Relaxed surfaces of HfWSi (Pnma)

Miller indices refer to the conventional cell with roughly a = 6.8 Å, b = 3.4 Å, c = 8.2 Å. A slab's termination, or an adsorbate's site, needn't be the most stable one. Unless it was free, the lattice is the bulk crystal's, which may come from another functional.

A (101) slab (8 Hf, 8 Si and 8 W atoms), relaxed in r2SCAN:
24
Lattice="3.5018 0 0 0 10.6875 0 0 0 24.3146" pbc="T T F"
Si 0.875 0.643 7.473
Hf 2.626 2.68 7.723
Hf 0.875 8.468 8.096
W 2.626 6.076 8.584
Si 0.875 4.288 8.916
W 2.626 10.572 9.135
W 0.875 1.889 9.916
Si 2.626 8.195 10.104
W 0.875 6.427 10.496
Hf 2.626 3.969 11.058
Si 2.626 1.083 11.534
Hf 0.875 9.677 11.484
Si 0.875 5.144 12.781
Hf 2.626 7.237 12.831
Hf 0.875 2.258 13.257
W 2.626 10.488 13.819
Si 0.875 8.719 14.21
W 2.626 4.338 14.398
W 0.875 6.342 15.179
Si 2.626 1.939 15.399
W 0.875 0.151 15.731
Hf 2.626 8.446 16.219
Hf 0.875 3.546 16.592
Si 2.626 5.584 16.842

A (210) slab (20 Hf, 20 Si and 20 W atoms), relaxed in r2SCAN:
60
Lattice="8.1577 0 0 0 9.8349 0 0 0 26.1258" pbc="T T F"
Si 7.13 2.952 7.437
Si 5.106 7.869 7.437
Hf 6.687 0.276 7.859
Hf 5.549 5.193 7.859
W 4.645 2.36 8.253
W 0.419 4.862 8.309
W 7.592 7.278 8.253
W 3.66 9.779 8.309
Si 2.933 4.206 8.489
Si 1.146 9.123 8.489
Hf 1.351 1.992 8.582
Hf 2.728 6.909 8.582
Si 5.249 0.594 10.051
Si 6.988 5.512 10.051
Hf 6.81 2.824 10.192
Hf 5.426 7.741 10.192
W 7.699 0.007 10.553
W 3.593 2.416 10.61
W 4.538 4.924 10.553
W 0.486 7.333 10.61
Hf 1.381 4.494 10.969
Hf 2.698 9.411 10.969
Si 1.139 1.801 11.245
Si 2.939 6.719 11.245
Si 5.215 3.114 12.424
Si 7.021 8.032 12.424
Hf 5.443 0.419 12.679
Hf 6.793 5.337 12.679
W 7.664 2.511 13.018
W 4.572 7.429 13.018
W 3.585 4.9 13.108
W 0.493 9.817 13.108
Hf 2.714 2.074 13.446
Hf 1.364 6.992 13.446
Si 1.136 4.297 13.702
Si 2.942 9.214 13.702
Si 7.018 0.693 14.88
Si 5.218 5.61 14.88
Hf 5.46 2.917 15.157
Hf 6.776 7.835 15.157
W 4.565 0.078 15.515
W 7.671 4.995 15.515
W 0.459 2.487 15.573
W 3.62 7.404 15.573
Hf 2.731 4.587 15.934
Hf 1.348 9.505 15.934
Si 2.909 1.899 16.075
Si 1.17 6.817 16.075
Hf 6.807 0.502 17.544
Hf 5.43 5.419 17.544
Si 7.012 3.205 17.636
Si 5.225 8.123 17.636
W 4.498 2.549 17.816
W 7.739 7.467 17.816
W 3.513 0.133 17.873
W 0.566 5.051 17.873
Hf 1.471 2.218 18.266
Hf 2.608 7.135 18.266
Si 3.052 4.459 18.689
Si 1.027 9.377 18.689

A (001) slab (8 Hf, 8 Si and 8 W atoms), relaxed in r2SCAN:
24
Lattice="3.5018 0 0 0 6.9047 0 0 0 29.9574" pbc="T T F"
Hf 0.875 3.807 7.639
Si 2.626 1.707 7.68
W 2.626 5.995 8.419
W 0.875 0.91 9.327
Si 0.875 5.208 10.001
Hf 2.626 3.171 10.221
Hf 2.626 6.599 11.559
Si 0.875 1.765 11.778
W 0.875 4.36 12.451
W 2.626 2.516 13.432
Si 2.626 5.117 14.081
Hf 0.875 0.274 14.294
Hf 0.875 3.726 15.663
Si 2.626 1.665 15.877
W 2.626 5.968 16.526
W 0.875 0.907 17.506
Si 0.875 5.217 18.179
Hf 2.626 3.147 18.399
Hf 2.626 6.623 19.737
Si 0.875 1.756 19.957
W 0.875 4.362 20.63
W 2.626 2.543 21.538
Hf 0.875 0.355 22.318
Si 2.626 5.159 22.278

A (112) slab (20 Hf, 20 Si and 20 W atoms), relaxed in r2SCAN:
60
Lattice="7.742 0 0 3.1678 10.2744 0 0 0 26.2764" pbc="T T F"
Si 7.494 9.01 7.42
Si 2.958 6.542 7.576
W 5.845 0.621 7.761
Hf 4.942 8.325 7.946
Hf 7.743 3.134 8.191
Si 5.031 2.904 8.345
W 2.737 4.145 8.308
W 5.148 5.382 8.336
Hf 7.982 6.386 8.327
Hf 3.078 1.072 8.548
Si 0.469 0.45 8.565
W 9.811 8.688 8.848
Si 5.952 7.066 10.015
W 7.399 9.12 10.027
Si 8.999 4.688 10.167
Hf 3.326 6.485 10.348
Hf 6.106 1.204 10.459
W 1.149 2.216 10.624
W 3.611 3.447 10.646
Hf 6.365 4.479 10.763
Hf 4.582 9.483 10.937
Si 3.481 1.009 11.202
W 8.248 6.862 11.308
Si 9.715 8.909 11.338
Si 4.352 5.165 12.465
W 5.814 7.215 12.501
Si 7.444 2.774 12.602
Hf 1.718 4.603 12.84
Hf 7.685 9.596 13.033
W 7.318 0.33 13.132
W 2.007 1.568 13.144
Hf 4.808 2.577 13.243
Hf 3.034 7.57 13.436
Si 5.05 9.399 13.674
W 6.679 4.958 13.775
Si 8.142 7.008 13.811
Si 2.779 3.264 14.938
W 4.246 5.311 14.968
Si 5.845 0.89 15.075
Hf 7.912 2.69 15.34
Hf 6.129 7.694 15.514
W 8.882 8.726 15.63
W 3.603 9.957 15.652
Hf 3.22 0.694 15.818
Hf 9.167 5.688 15.928
Si 3.494 7.485 16.11
W 5.095 3.053 16.25
Si 6.542 5.107 16.261
W 2.682 3.485 17.428
Hf 6.248 0.826 17.729
Si 1.115 1.448 17.711
Hf 4.511 5.787 17.95
W 7.345 6.791 17.94
Si 7.462 9.269 17.931
W 9.757 8.028 17.969
Hf 4.75 9.039 18.086
Hf 7.551 3.848 18.331
W 3.481 1.277 18.516
Si 1.794 5.631 18.701
Si 5 3.163 18.856

A (102) slab (12 Hf, 12 Si and 12 W atoms), relaxed in r2SCAN with the first 14 atoms held:
36
Lattice="3.5018 0 0 0 16.039 0 0 0 25.1103" pbc="T T F"
W 0.875 10.635 10.587
Hf 0.875 1.631 11.012
W 2.626 4.004 11.407
W 0.875 6.09 11.492
Hf 2.626 8.463 11.888
W 2.626 15.498 12.313
Hf 2.626 12.126 12.475
Si 2.626 2.029 13.078
Si 0.875 10.125 13.122
Si 2.626 5.914 13.289
Si 0.875 14.009 13.334
Hf 0.875 3.913 13.937
W 0.875 0.541 14.098
Hf 0.875 7.576 14.524
Hf 0.875 11.882 7.612
W 2.626 14.139 7.987
W 0.875 0.073 8.059
Hf 2.626 2.283 8.417
W 2.626 9.7 8.901
Hf 2.626 6.192 9.206
Si 0.875 4.109 9.518
Si 2.626 12.186 9.604
Si 0.875 8.097 9.752
Si 2.626 16.001 9.814
Hf 0.875 14.036 10.424
W 2.626 9.9 14.905
W 0.875 12.031 14.995
Hf 2.626 14.405 15.479
W 2.626 5.406 15.838
Hf 2.626 2.019 15.94
Si 0.875 0.04 16.647
Si 2.626 7.972 16.66
Si 2.626 11.857 16.805
Si 0.875 3.875 16.97
Hf 0.875 9.872 17.245
W 0.875 6.36 17.395
